Relaxed point defects in Ir2Si3Te3 (R-3)

Each is one defect in a periodic cell, named by the atoms that it adds and removes. Nearby atoms may have rearranged, and its site needn't be the most stable one. Unless it was free, the lattice is the bulk crystal's, which may come from another functional.

One Te vacancy (Ir16Si24Te23, charge -1, atomic moments summing to 1.7 μB), relaxed in r2SCAN+rVV10:
63
Lattice="-6.2213 -10.7756 0 -12.4426 0 0 0 -7.1838 -10.2626" pbc="T T T"
Te -7.05 -8.765 -10.258
Te -4.042 -11.128 -10.224
Te -15.544 -17.108 -9.232
Te -8.412 -15.706 -9.215
Te -13.306 -10.227 -9.213
Ir -9.336 -9.033 -8.853
Ir -6.156 -14.315 -8.829
Ir -3.168 -8.93 -8.848
Ir -12.403 -14.372 -8.739
Si -9.257 -11.37 -8.559
Si -5.242 -7.831 -8.559
Si -4.444 -12.88 -8.365
Si -17.59 -16.182 -7.804
Si -11.428 -8.97 -7.816
Si -2.055 -7.159 -7.803
Si -13.524 -12.604 -7.702
Si -10.4 -14.384 -7.604
Si -7.258 -5.33 -7.605
Si -7.232 -13.721 -6.815
Si -3.194 -10.136 -6.824
Si -8.267 -8.445 -6.849
Ir -12.435 -7.181 -6.637
Ir -9.282 -12.62 -6.547
Ir -15.579 -12.479 -6.542
Ir -6.299 -7.197 -6.548
Te -11.61 -11.322 -6.25
Te -4 -5.869 -6.213
Te -9.299 -4.357 -6.203
Te -5.401 -12.795 -5.106
Te -8.391 -10.481 -5.15
Te -4.904 -9.034 -5.135
Te -13.75 -8.913 -5.137
Te -10.28 -7.457 -5.127
Te -13.273 -5.185 -5.128
Te -9.361 -13.607 -4.062
Te -14.631 -12.117 -4.078
Te -7.068 -6.636 -4.046
Ir -12.356 -10.761 -3.74
Ir -3.097 -5.472 -3.721
Ir -9.384 -5.333 -3.717
Ir -6.229 -10.778 -3.643
Si -10.391 -9.495 -3.435
Si -15.418 -7.802 -3.387
Si -11.459 -4.27 -3.417
Si -11.392 -12.607 -2.669
Si -5.179 -5.389 -2.652
Si -8.265 -3.564 -2.661
Si -16.619 -10.812 -2.468
Si -1.061 -1.773 -2.467
Si -7.198 -8.964 -2.445
Si -13.424 -10.105 -1.743
Si -9.437 -6.572 -1.713
Si -14.395 -5.021 -1.712
Ir -15.509 -9.098 -1.463
Ir -6.208 -3.603 -1.488
Ir -9.312 -8.902 -1.423
Ir -12.524 -3.62 -1.433
Te -10.217 -2.289 -1.079
Te -3.09 -0.774 -1.07
Te -5.24 -7.665 -1.045
Te -11.632 -9.159 -0.032
Te -11.159 -5.478 -0.01
Te -7.565 -5.326 -0.008

One Te vacancy (Ir16Si24Te23, charge -3, atomic moments summing to 0.6 μB), relaxed in r2SCAN+rVV10:
63
Lattice="-6.2213 -10.7756 0 -12.4426 0 0 0 -7.1838 -10.2626" pbc="T T T"
Te -11.158 -12.671 -10.244
Te -4.042 -11.134 -10.226
Te -15.538 -17.107 -9.244
Te -8.395 -15.715 -9.214
Te -13.317 -10.228 -9.225
Ir -9.341 -9.039 -8.854
Ir -6.144 -14.319 -8.834
Ir -3.177 -8.928 -8.849
Ir -12.373 -14.367 -8.701
Si -9.258 -11.373 -8.557
Si -5.243 -7.806 -8.571
Si -4.443 -12.869 -8.371
Si -17.581 -16.19 -7.816
Si -13.626 -12.664 -7.813
Si -11.432 -8.984 -7.812
Si -2.058 -7.164 -7.798
Si -13.482 -16.09 -7.625
Si -10.387 -14.388 -7.584
Si -8.267 -8.442 -6.861
Si -7.231 -13.724 -6.822
Si -3.231 -10.131 -6.822
Ir -12.435 -7.18 -6.638
Ir -6.312 -7.197 -6.561
Ir -9.265 -12.611 -6.538
Ir -15.602 -12.468 -6.531
Te -11.627 -11.328 -6.272
Te -3.988 -5.888 -6.229
Te -9.295 -4.35 -6.203
Te -5.412 -12.8 -5.088
Te -8.398 -10.471 -5.145
Te -4.915 -9.035 -5.139
Te -13.757 -8.901 -5.126
Te -10.279 -7.456 -5.13
Te -13.274 -5.173 -5.142
Te -9.364 -13.598 -4.059
Te -14.63 -12.113 -4.081
Te -7.066 -6.636 -4.051
Ir -12.354 -10.755 -3.747
Ir -3.097 -5.449 -3.736
Ir -9.385 -5.335 -3.715
Ir -6.246 -10.785 -3.632
Si -10.39 -9.495 -3.439
Si -11.465 -4.279 -3.414
Si -15.275 -7.717 -3.266
Si -11.398 -12.599 -2.674
Si -5.169 -5.387 -2.657
Si -8.271 -3.557 -2.664
Si -1.062 -1.796 -2.462
Si -16.635 -10.806 -2.449
Si -7.189 -8.953 -2.437
Si -13.414 -10.071 -1.746
Si -9.438 -6.569 -1.704
Si -14.38 -5.153 -1.691
Ir -15.504 -9.1 -1.467
Ir -6.21 -3.601 -1.495
Ir -9.313 -8.899 -1.425
Ir -12.525 -3.65 -1.432
Te -10.222 -2.303 -1.087
Te -3.099 -0.772 -1.07
Te -5.201 -7.653 -1.04
Te -11.649 -9.134 -0.025
Te -7.562 -5.326 -0.009
Te -7.056 -1.572 -0.004

One interstitial Ir atom (Ir17Si24Te24, charge +1), loosely relaxed in r2SCAN+rVV10:
65
Lattice="-6.2213 -10.7756 0 -12.4426 0 0 0 -7.1838 -10.2626" pbc="T T T"
Te -7.069 -8.776 -10.254
Te -4.039 -11.015 -10.208
Te -15.609 -17.193 -9.195
Te -8.458 -15.676 -9.163
Te -13.3 -10.26 -9.156
Ir -12.469 -14.362 -8.803
Ir -6.174 -14.325 -8.842
Ir -9.353 -9.046 -8.834
Ir -3.129 -8.889 -8.829
Si -9.25 -11.367 -8.574
Si -5.228 -7.828 -8.56
Si -4.212 -13.056 -8.548
Si -1.82 -7.222 -8.02
Si -17.605 -16.153 -7.782
Si -11.426 -8.984 -7.788
Si -7.339 -5.38 -7.659
Si -10.434 -14.319 -7.637
Si -13.477 -12.594 -7.591
Si -7.226 -13.677 -6.839
Si -3.213 -10.144 -6.829
Si -8.283 -8.521 -6.838
Ir -9.298 -12.597 -6.571
Ir -12.448 -7.171 -6.646
Ir -6.36 -7.235 -6.589
Ir -15.568 -12.482 -6.55
Te -15.57 -15.129 -6.233
Te -11.603 -11.285 -6.229
Te -4.412 -5.547 -6.01
Te -4.911 -8.99 -5.158
Te -5.404 -12.753 -5.129
Te -8.41 -10.523 -5.1
Te -13.763 -8.902 -5.144
Te -10.324 -7.48 -5.107
Te -13.316 -5.151 -5.148
Te -9.645 -13.643 -4.161
Te -14.675 -12.103 -4.084
Te -7.169 -6.587 -4.137
Ir -5.698 -4.34 -4.053
Ir -9.464 -5.345 -3.766
Ir -12.412 -10.743 -3.74
Ir -6.205 -10.725 -3.63
Ir -3.039 -5.505 -3.648
Si -10.427 -9.502 -3.402
Si -15.431 -7.82 -3.42
Si -11.478 -4.2 -3.412
Si -7.893 -3.714 -3.126
Si -11.701 -12.77 -2.916
Si -16.601 -10.814 -2.435
Si -7.246 -8.965 -2.444
Si -4.907 -5.477 -2.219
Si -0.799 -1.527 -2.163
Si -13.426 -10.111 -1.715
Si -9.467 -6.532 -1.739
Si -14.426 -4.857 -1.683
Ir -15.496 -9.035 -1.409
Ir -9.321 -8.859 -1.416
Ir -12.52 -3.555 -1.389
Ir -6.218 -3.594 -1.416
Te -9.183 -11.499 -1.045
Te -5.368 -7.794 -1.012
Te -10.237 -2.225 -1.049
Te -11.607 -9.187 -0.029
Te -14.619 -6.889 -0.014
Te -11.15 -5.429 -0.02
Te -7.588 -5.326 -0.018

One interstitial Ir atom (Ir17Si24Te24, charge +3), loosely relaxed in r2SCAN+rVV10:
65
Lattice="-6.2213 -10.7756 0 -12.4426 0 0 0 -7.1838 -10.2626" pbc="T T T"
Te -4.058 -11.025 -10.219
Te -7.044 -8.762 -10.243
Te -15.6 -17.191 -9.208
Te -8.441 -15.703 -9.173
Te -13.291 -10.25 -9.178
Ir -9.342 -9.049 -8.867
Ir -12.463 -14.362 -8.805
Ir -6.16 -14.345 -8.842
Ir -3.126 -8.9 -8.846
Si -9.241 -11.367 -8.583
Si -5.211 -7.824 -8.554
Si -4.197 -13.075 -8.549
Si -1.803 -7.246 -8.023
Si -17.587 -16.161 -7.768
Si -11.41 -8.984 -7.79
Si -10.409 -14.31 -7.661
Si -7.336 -5.387 -7.668
Si -13.474 -12.584 -7.608
Si -7.218 -13.664 -6.861
Si -8.292 -8.497 -6.85
Si -3.204 -10.147 -6.835
Ir -9.283 -12.592 -6.586
Ir -15.558 -12.487 -6.551
Ir -12.437 -7.177 -6.628
Ir -6.351 -7.231 -6.589
Te -15.546 -15.126 -6.227
Te -11.593 -11.288 -6.244
Te -4.375 -5.559 -6.066
Te -4.918 -9.005 -5.169
Te -5.4 -12.768 -5.139
Te -8.398 -10.509 -5.124
Te -13.764 -8.906 -5.143
Te -10.285 -7.461 -5.106
Te -13.335 -5.178 -5.132
Te -9.555 -13.604 -4.166
Te -14.676 -12.088 -4.086
Te -7.13 -6.546 -4.124
Ir -5.596 -4.364 -4.057
Ir -12.395 -10.754 -3.754
Ir -3.136 -5.469 -3.688
Ir -9.421 -5.3 -3.737
Ir -6.212 -10.743 -3.634
Si -10.411 -9.501 -3.419
Si -15.463 -7.812 -3.441
Si -11.497 -4.225 -3.443
Si -11.61 -12.718 -2.829
Si -8.337 -3.539 -2.64
Si -16.563 -10.79 -2.507
Si -7.243 -9.018 -2.423
Si -4.978 -5.515 -2.178
Si -0.871 -1.579 -2.234
Si -13.412 -10.098 -1.728
Si -9.444 -6.553 -1.731
Si -14.458 -4.842 -1.698
Ir -15.489 -9.027 -1.421
Ir -9.316 -8.884 -1.421
Ir -12.507 -3.563 -1.408
Ir -6.261 -3.593 -1.445
Te -10.224 -2.241 -1.067
Te -3.05 -0.753 -1.07
Te -5.36 -7.827 -1
Te -11.601 -9.19 -0.029
Te -14.61 -6.884 -0.027
Te -11.141 -5.438 -0.029
Te -7.577 -5.353 -0.001

One interstitial Ir atom (Ir17Si24Te24, charge -1), loosely relaxed in r2SCAN+rVV10:
65
Lattice="-6.2213 -10.7756 0 -12.4426 0 0 0 -7.1838 -10.2626" pbc="T T T"
Te -4.051 -11.005 -10.239
Te -15.591 -17.186 -9.226
Te -8.451 -15.679 -9.175
Te -13.296 -10.258 -9.184
Ir -6.157 -14.329 -8.865
Ir -9.342 -9.04 -8.863
Ir -12.458 -14.35 -8.824
Ir -3.126 -8.895 -8.834
Si -4.197 -13.051 -8.573
Si -9.233 -11.366 -8.582
Si -5.219 -7.808 -8.566
Si -1.806 -7.228 -8.052
Si -17.584 -16.155 -7.804
Si -11.414 -9.001 -7.809
Si -7.318 -5.37 -7.67
Si -10.425 -14.295 -7.629
Si -13.463 -12.591 -7.606
Si -7.2 -13.676 -6.861
Si -8.275 -8.489 -6.873
Si -3.2 -10.148 -6.838
Ir -12.435 -7.179 -6.677
Ir -9.258 -12.582 -6.569
Ir -15.552 -12.488 -6.563
Ir -6.349 -7.22 -6.594
Te -11.581 -11.312 -6.231
Te -9.321 -4.366 -6.232
Te -4.51 -5.404 -5.947
Te -5.389 -12.761 -5.156
Te -8.381 -10.478 -5.151
Te -4.891 -8.98 -5.172
Te -13.754 -8.895 -5.153
Te -0.885 -5.16 -5.198
Te -10.319 -7.492 -5.133
Te -14.689 -12.086 -4.075
Te -7.176 -6.715 -4.084
Ir -5.916 -4.235 -4.073
Te -9.238 -13.507 -4.016
Ir -12.395 -10.752 -3.773
Ir -9.48 -5.374 -3.764
Ir -6.196 -10.733 -3.682
Ir -3.057 -5.445 -3.663
Si -10.42 -9.524 -3.411
Si -15.438 -7.774 -3.444
Si -11.489 -4.234 -3.426
Si -11.614 -12.886 -3.13
Si -7.985 -3.691 -3.081
Si -16.626 -10.804 -2.46
Si -7.256 -8.995 -2.49
Si -7.222 -12.463 -2.427
Si -5.008 -5.458 -2.367
Si -13.417 -10.121 -1.749
Si -9.462 -6.556 -1.743
Si -14.439 -4.861 -1.689
Ir -15.49 -9.022 -1.443
Ir -9.329 -8.877 -1.422
Ir -12.52 -3.584 -1.411
Ir -6.225 -3.588 -1.434
Te -9.227 -11.513 -1.06
Te -5.375 -7.783 -1.06
Te -10.274 -2.204 -1.07
Te -11.606 -9.185 -0.042
Te -14.618 -6.889 -0.033
Te -11.127 -5.421 -0.026
Te -7.577 -5.319 -0.029
Te -7.051 -1.572 -0.038

One interstitial Ir atom (Ir17Si24Te24, charge -3), loosely relaxed in r2SCAN+rVV10:
65
Lattice="-6.2213 -10.7756 0 -12.4426 0 0 0 -7.1838 -10.2626" pbc="T T T"
Ir -0.189 -6.729 -9.539
Te -15.482 -17.128 -9.201
Te -8.531 -15.57 -9.154
Te -13.322 -10.289 -9.172
Ir -6.13 -14.251 -8.863
Ir -9.318 -9.02 -8.896
Ir -12.44 -14.338 -8.766
Ir -3.218 -8.957 -8.849
Si -4.165 -13.058 -8.543
Si -9.274 -11.339 -8.526
Si -5.252 -7.849 -8.532
Si -11.57 -8.506 -8.41
Si -17.63 -16.194 -7.975
Si -1.952 -7.164 -8.041
Si -7.254 -5.321 -7.578
Si -10.441 -14.339 -7.523
Si -13.406 -12.561 -7.541
Si -7.176 -13.654 -6.853
Si -8.28 -8.459 -6.85
Si -3.231 -10.134 -6.814
Ir -12.44 -7.134 -6.659
Ir -6.311 -7.185 -6.558
Ir -9.246 -12.596 -6.525
Ir -15.529 -12.469 -6.545
Te -15.493 -15.108 -6.2
Te -11.568 -11.328 -6.178
Te -4.054 -5.815 -6.185
Te -5.369 -12.774 -5.151
Te -13.743 -8.89 -5.186
Te -10.292 -7.455 -5.169
Te -13.293 -5.147 -5.155
Te -8.345 -10.452 -5.08
Te -4.934 -9.015 -5.073
Te -9.353 -13.573 -4.061
Te -14.633 -12.07 -4.068
Te -7.102 -6.605 -4.074
Ir -12.354 -10.727 -3.704
Ir -3.131 -5.434 -3.718
Ir -9.41 -5.309 -3.732
Ir -6.19 -10.827 -3.572
Si -15.449 -7.772 -3.451
Si -10.361 -9.468 -3.411
Si -11.485 -4.268 -3.438
Si -5.266 -5.349 -2.752
Si -11.398 -12.586 -2.683
Si -8.287 -3.552 -2.681
Si -16.567 -10.794 -2.456
Si -1.063 -1.805 -2.454
Si -9.36 -6.618 -1.765
Si -13.397 -10.063 -1.724
Si -14.488 -4.876 -1.723
Si -6.994 -9.656 -1.636
Ir -6.227 -3.573 -1.515
Ir -15.457 -8.994 -1.431
Ir -9.332 -8.93 -1.365
Ir -12.524 -3.634 -1.415
Te -5.348 -7.667 -1.129
Te -10.224 -2.268 -1.089
Te -3.135 -0.809 -1.062
Te -11.613 -9.17 -0.004
Te -14.583 -6.879 -0.007
Te -11.098 -5.456 -0.019
Te -7.56 -5.282 -0.018
Te -4.075 -3.884 -0.016
Te -7.041 -1.565 -0.004

One interstitial Ir atom (Ir17Si24Te24, charge +2, atomic moments summing to 0.8 μB), loosely relaxed in r2SCAN+rVV10:
65
Lattice="-6.2213 -10.7756 0 -12.4426 0 0 0 -7.1838 -10.2626" pbc="T T T"
Te -4.059 -11.022 -10.225
Te -7.046 -8.765 -10.243
Te -15.6 -17.194 -9.204
Te -8.442 -15.699 -9.174
Te -13.293 -10.252 -9.174
Ir -9.341 -9.054 -8.861
Ir -12.465 -14.362 -8.804
Ir -6.16 -14.339 -8.846
Ir -3.129 -8.898 -8.842
Si -4.2 -13.069 -8.55
Si -9.242 -11.373 -8.579
Si -5.215 -7.823 -8.547
Si -1.806 -7.241 -8.027
Si -17.59 -16.16 -7.777
Si -11.412 -8.988 -7.793
Si -7.332 -5.378 -7.659
Si -10.421 -14.321 -7.645
Si -13.473 -12.59 -7.6
Si -7.218 -13.675 -6.854
Si -3.211 -10.143 -6.832
Si -8.286 -8.502 -6.847
Ir -9.286 -12.597 -6.581
Ir -12.435 -7.178 -6.642
Ir -6.355 -7.225 -6.585
Ir -15.561 -12.485 -6.55
Te -15.553 -15.125 -6.223
Te -11.594 -11.292 -6.238
Te -4.372 -5.565 -6.041
Te -4.916 -8.995 -5.159
Te -13.323 -5.168 -5.151
Te -5.404 -12.761 -5.14
Te -8.401 -10.511 -5.122
Te -13.76 -8.905 -5.148
Te -10.301 -7.464 -5.107
Te -9.57 -13.621 -4.158
Te -14.675 -12.093 -4.086
Te -7.145 -6.526 -4.128
Ir -5.606 -4.333 -4.084
Ir -12.403 -10.751 -3.749
Ir -3.067 -5.495 -3.657
Ir -9.451 -5.313 -3.737
Ir -6.213 -10.738 -3.631
Si -10.421 -9.5 -3.418
Si -15.436 -7.817 -3.428
Si -11.507 -4.22 -3.441
Si -11.63 -12.738 -2.863
Si -8.301 -3.566 -2.685
Si -16.565 -10.796 -2.497
Si -7.244 -8.999 -2.43
Si -4.96 -5.497 -2.228
Si -0.86 -1.567 -2.218
Si -13.414 -10.105 -1.722
Si -9.461 -6.553 -1.735
Si -14.436 -4.851 -1.688
Ir -15.488 -9.033 -1.417
Ir -9.319 -8.879 -1.423
Ir -12.504 -3.557 -1.402
Ir -6.262 -3.595 -1.443
Te -10.214 -2.247 -1.07
Te -3.04 -0.748 -1.066
Te -5.36 -7.811 -1.014
Te -11.603 -9.187 -0.027
Te -14.612 -6.887 -0.02
Te -11.146 -5.438 -0.026
Te -7.581 -5.352 -0.005

One interstitial Si atom (Ir16Si25Te24, charge +4), relaxed in r2SCAN+rVV10:
65
Lattice="-6.2213 -10.7756 0 -12.4426 0 0 0 -7.1838 -10.2626" pbc="T T T"
Te -7.08 -8.865 -10.23
Te -15.595 -17.198 -9.217
Te -8.379 -15.665 -9.229
Te -13.324 -10.251 -9.199
Ir -6.127 -14.321 -8.856
Ir -9.371 -9.057 -8.865
Ir -12.446 -14.342 -8.806
Ir -3.23 -8.919 -8.803
Si -9.241 -11.38 -8.569
Si -4.176 -13.065 -8.532
Si -4.427 -6.884 -8.257
Si -5.58 -8.888 -8.201
Si -1.757 -7.218 -8.064
Si -17.562 -16.141 -7.785
Si -11.43 -9.006 -7.791
Si -7.338 -5.376 -7.678
Si -10.428 -14.255 -7.628
Si -13.45 -12.59 -7.579
Si -7.182 -13.665 -6.854
Si -8.364 -8.474 -6.825
Si -15.573 -10.175 -6.742
Ir -12.415 -7.175 -6.656
Ir -9.261 -12.587 -6.551
Ir -6.272 -7.274 -6.6
Ir -15.522 -12.5 -6.533
Te -11.572 -11.302 -6.209
Te -9.283 -4.357 -6.209
Te -4.288 -5.561 -6.032
Te -13.281 -5.15 -5.167
Te -5.37 -12.776 -5.147
Te -8.362 -10.485 -5.138
Te -4.843 -9.03 -5.064
Te -13.722 -8.886 -5.13
Te -10.287 -7.447 -5.124
Te -9.341 -13.563 -4.057
Te -14.635 -12.104 -4.059
Te -7.099 -6.682 -4.079
Ir -12.357 -10.741 -3.723
Ir -3.094 -5.457 -3.713
Ir -9.38 -5.34 -3.742
Ir -6.2 -10.766 -3.644
Si -10.37 -9.496 -3.447
Si -15.398 -7.766 -3.395
Si -11.454 -4.255 -3.433
Si -11.405 -12.62 -2.691
Si -5.196 -5.415 -2.65
Si -8.27 -3.579 -2.68
Si -16.583 -10.814 -2.467
Si -7.211 -8.999 -2.464
Si -1.022 -1.75 -2.465
Si -13.419 -10.041 -1.785
Si -9.41 -6.557 -1.73
Si -14.433 -4.886 -1.734
Ir -6.212 -3.61 -1.501
Ir -15.465 -9.025 -1.413
Ir -9.308 -8.887 -1.43
Ir -12.511 -3.604 -1.421
Te -5.342 -7.724 -1.08
Te -10.238 -2.268 -1.08
Te -3.105 -0.772 -1.092
Te -11.559 -9.088 -0.059
Te -14.613 -6.882 -0.018
Te -11.118 -5.423 -0.02
Te -7.541 -5.327 -0.006
Te -4.048 -3.894 -0.028

One interstitial Si atom (Ir16Si25Te24, charge -2), relaxed in r2SCAN+rVV10:
65
Lattice="-6.2213 -10.7756 0 -12.4426 0 0 0 -7.1838 -10.2626" pbc="T T T"
Te -15.531 -17.234 -9.268
Te -8.342 -15.78 -9.245
Te -13.248 -10.264 -9.237
Ir -6.066 -14.408 -8.899
Ir -9.285 -9.11 -8.893
Ir -3.111 -8.975 -8.872
Ir -12.371 -14.392 -8.85
Si -16.542 -13.146 -8.611
Si -9.184 -11.445 -8.59
Si -5.145 -7.849 -8.567
Si -17.563 -16.293 -7.897
Si -11.369 -9.001 -7.843
Si -13.377 -12.598 -7.682
Si -2.112 -7.146 -7.717
Si -10.354 -14.597 -7.494
Si -6.985 -5.257 -7.413
Si -7.15 -13.763 -6.917
Si -3.133 -10.224 -6.89
Si -8.18 -8.48 -6.906
Ir -12.391 -7.229 -6.657
Ir -9.184 -12.662 -6.593
Ir -15.458 -12.559 -6.6
Ir -6.157 -7.254 -6.567
Si -3.968 -5.992 -6.368
Te -11.504 -11.332 -6.276
Te -9.214 -4.438 -6.242
Te -5.32 -12.847 -5.209
Te -8.316 -10.519 -5.189
Te -4.83 -9.091 -5.206
Te -13.713 -8.949 -5.161
Te -10.244 -7.522 -5.161
Te -13.331 -5.224 -5.221
Te -5.614 -3.987 -5.057
Te -14.586 -12.169 -4.108
Te -7.073 -6.804 -4.061
Te -9.165 -13.526 -4.049
Ir -3.232 -5.437 -3.864
Ir -12.315 -10.801 -3.776
Ir -9.361 -5.409 -3.75
Ir -6.139 -10.829 -3.692
Si -10.343 -9.557 -3.456
Si -15.485 -7.795 -3.539
Si -11.449 -4.334 -3.482
Si -11.401 -12.753 -2.837
Si -5.28 -5.473 -2.681
Si -8.245 -3.639 -2.672
Si -16.536 -10.852 -2.529
Si -7.179 -9.06 -2.515
Si -0.949 -1.777 -2.456
Si -13.354 -10.146 -1.764
Si -14.479 -4.902 -1.805
Si -9.386 -6.641 -1.742
Ir -15.436 -9.063 -1.509
Ir -9.258 -8.97 -1.46
Ir -12.464 -3.673 -1.466
Ir -6.196 -3.65 -1.464
Te -5.304 -7.819 -1.116
Te -10.18 -2.32 -1.107
Te -2.985 -0.819 -1.086
Te -11.54 -9.228 -0.055
Te -14.535 -6.947 -0.098
Te -11.049 -5.496 -0.042
Te -7.494 -5.396 -0.011
Te -4.012 -3.915 -0.024
Te -6.991 -1.606 -0.015

One interstitial Si atom (Ir16Si25Te24, charge -4), loosely relaxed in r2SCAN+rVV10:
65
Lattice="-6.2213 -10.7756 0 -12.4426 0 0 0 -7.1838 -10.2626" pbc="T T T"
Te -14.576 -14.06 -10.218
Te -11.149 -12.614 -10.207
Te -15.572 -17.184 -9.17
Te -8.417 -15.672 -9.171
Te -13.321 -10.214 -9.165
Ir -6.145 -14.33 -8.803
Ir -9.343 -9.035 -8.804
Ir -3.179 -8.92 -8.811
Ir -12.417 -14.429 -8.743
Si -9.228 -11.377 -8.55
Si -5.264 -7.878 -8.553
Si -4.153 -13.06 -8.524
Si -17.623 -16.189 -7.791
Si -11.477 -8.95 -7.845
Si -2.068 -7.152 -7.782
Si -10.364 -14.399 -7.569
Si -7.276 -5.405 -7.576
Si -13.264 -13.17 -6.934
Si -3.145 -10.22 -6.854
Si -7.191 -13.682 -6.813
Si -8.269 -8.478 -6.812
Ir -12.45 -7.176 -6.62
Ir -9.255 -12.604 -6.53
Ir -15.548 -12.543 -6.475
Ir -6.295 -7.238 -6.522
Te -11.588 -11.257 -6.236
Te -3.995 -5.871 -6.191
Te -9.369 -4.428 -6.192
Te -5.389 -12.769 -5.107
Te -8.381 -10.489 -5.1
Te -4.875 -9.064 -5.121
Te -13.786 -8.877 -5.109
Te -10.31 -7.502 -5.1
Te -13.246 -5.16 -5.099
Si -6.308 -3.491 -4.89
Te -9.265 -13.521 -4.01
Te -14.773 -12.009 -3.961
Te -7.093 -6.757 -4.005
Ir -12.408 -10.688 -3.73
Ir -9.417 -5.386 -3.719
Ir -3.08 -5.437 -3.733
Ir -6.229 -10.754 -3.604
Si -10.408 -9.531 -3.359
Si -15.49 -7.752 -3.362
Si -11.428 -4.246 -3.354
Si -11.692 -12.869 -3.183
Si -5.333 -4.961 -3.218
Si -7.9 -3.636 -3.165
Si -16.665 -10.779 -2.362
Si -7.197 -8.991 -2.378
Si -1.036 -1.71 -2.374
Si -13.411 -10.103 -1.7
Si -9.432 -6.535 -1.672
Si -14.501 -4.865 -1.693
Ir -6.215 -3.587 -1.491
Ir -15.476 -9.019 -1.37
Ir -9.309 -8.875 -1.384
Ir -12.535 -3.6 -1.392
Te -5.361 -7.75 -1.016
Te -10.311 -2.189 -0.997
Te -3.014 -0.745 -1.012
Te -11.593 -9.211 -0.01
Te -7.524 -5.299 -0.013
Te -4.079 -3.861 -0.003
Te -7.065 -1.6 -0.018

One interstitial Si atom (Ir16Si25Te24, charge -1, atomic moments summing to 0.6 μB), relaxed in r2SCAN+rVV10:
65
Lattice="-6.2213 -10.7756 0 -12.4426 0 0 0 -7.1838 -10.2626" pbc="T T T"
Te -15.524 -17.226 -9.256
Te -8.336 -15.767 -9.257
Te -13.25 -10.275 -9.229
Ir -12.383 -14.41 -8.853
Ir -6.066 -14.401 -8.898
Ir -9.285 -9.096 -8.886
Ir -3.111 -8.972 -8.874
Si -16.542 -13.14 -8.606
Si -9.186 -11.437 -8.595
Si -5.146 -7.845 -8.563
Si -17.558 -16.258 -7.855
Si -11.375 -9.005 -7.836
Si -2.068 -7.158 -7.767
Si -13.379 -12.624 -7.665
Si -7.16 -5.384 -7.631
Si -10.335 -14.589 -7.538
Si -7.147 -13.749 -6.917
Si -3.134 -10.221 -6.883
Si -8.192 -8.485 -6.891
Ir -12.397 -7.225 -6.655
Ir -9.189 -12.659 -6.602
Ir -15.461 -12.558 -6.593
Ir -6.189 -7.228 -6.574
Si -3.959 -5.971 -6.373
Te -11.509 -11.348 -6.266
Te -9.224 -4.432 -6.242
Te -5.32 -12.845 -5.206
Te -8.311 -10.522 -5.192
Te -4.837 -9.075 -5.203
Te -13.713 -8.952 -5.162
Te -10.248 -7.513 -5.159
Te -13.33 -5.211 -5.219
Te -5.507 -4.169 -5.079
Te -9.204 -13.524 -4.064
Te -14.577 -12.167 -4.104
Te -7.087 -6.804 -4.042
Ir -3.215 -5.446 -3.859
Ir -12.306 -10.8 -3.762
Ir -6.141 -10.831 -3.692
Ir -9.36 -5.404 -3.747
Si -10.342 -9.54 -3.464
Si -15.482 -7.801 -3.532
Si -11.448 -4.327 -3.477
Si -11.337 -12.642 -2.685
Si -5.274 -5.478 -2.666
Si -8.24 -3.632 -2.671
Si -16.529 -10.853 -2.532
Si -7.175 -9.066 -2.509
Si -0.942 -1.784 -2.466
Si -13.356 -10.138 -1.759
Si -14.475 -4.898 -1.806
Si -9.384 -6.633 -1.736
Ir -15.434 -9.063 -1.494
Ir -9.258 -8.969 -1.464
Ir -12.467 -3.67 -1.462
Ir -6.187 -3.635 -1.473
Te -5.306 -7.825 -1.108
Te -10.182 -2.318 -1.103
Te -2.992 -0.814 -1.085
Te -11.535 -9.23 -0.065
Te -14.538 -6.935 -0.103
Te -11.053 -5.497 -0.033
Te -7.489 -5.382 -0.017
Te -4.012 -3.913 -0.019
Te -6.993 -1.605 -0.005

One interstitial Si atom (Ir16Si25Te24, charge -3, atomic moments summing to 0.6 μB), loosely relaxed in r2SCAN+rVV10:
65
Lattice="-6.2213 -10.7756 0 -12.4426 0 0 0 -7.1838 -10.2626" pbc="T T T"
Te -15.583 -17.266 -9.282
Te -8.377 -15.766 -9.226
Te -13.245 -10.268 -9.247
Ir -6.09 -14.414 -8.905
Ir -9.283 -9.132 -8.894
Ir -3.12 -8.977 -8.875
Ir -12.361 -14.391 -8.847
Si -16.558 -13.161 -8.615
Si -9.168 -11.461 -8.596
Si -5.144 -7.834 -8.538
Si -17.581 -16.312 -7.924
Si -11.368 -9.03 -7.845
Si -2.079 -7.164 -7.765
Si -13.372 -12.618 -7.652
Si -10.381 -14.577 -7.436
Si -6.893 -5.139 -7.228
Si -7.157 -13.771 -6.914
Si -3.139 -10.23 -6.89
Si -8.167 -8.472 -6.917
Ir -12.394 -7.249 -6.668
Ir -9.193 -12.666 -6.583
Ir -15.48 -12.564 -6.607
Ir -6.149 -7.243 -6.537
Te -11.504 -11.329 -6.275
Te -9.297 -4.473 -6.3
Si -4.036 -5.879 -6.165
Te -5.326 -12.851 -5.209
Te -8.314 -10.527 -5.196
Te -4.823 -9.095 -5.189
Te -13.708 -8.978 -5.174
Te -10.232 -7.529 -5.177
Te -13.265 -5.241 -5.208
Te -6.071 -3.741 -5.17
Te -9.234 -13.629 -4.088
Te -14.609 -12.145 -4.108
Te -7.046 -6.789 -4.062
Ir -12.301 -10.799 -3.761
Ir -3.063 -5.532 -3.828
Ir -9.348 -5.414 -3.77
Ir -6.155 -10.844 -3.696
Si -10.328 -9.551 -3.469
Si -15.43 -7.838 -3.502
Si -11.419 -4.332 -3.486
Si -5.216 -5.318 -2.907
Si -8.176 -3.633 -2.763
Si -11.311 -12.65 -2.705
Si -16.551 -10.871 -2.521
Si -7.158 -9.065 -2.491
Si -0.983 -1.834 -2.52
Si -9.364 -6.635 -1.753
Si -14.425 -4.962 -1.782
Si -13.358 -10.162 -1.748
Ir -15.439 -9.096 -1.5
Ir -9.263 -8.972 -1.461
Ir -12.453 -3.686 -1.471
Ir -6.158 -3.632 -1.499
Te -5.299 -7.796 -1.134
Te -10.17 -2.331 -1.119
Te -3.005 -0.829 -1.098
Te -14.537 -6.985 -0.061
Te -11.549 -9.238 -0.037
Te -11.037 -5.505 -0.049
Te -7.471 -5.391 -0.049
Te -3.996 -3.938 -0.037
Te -6.984 -1.621 -0.003
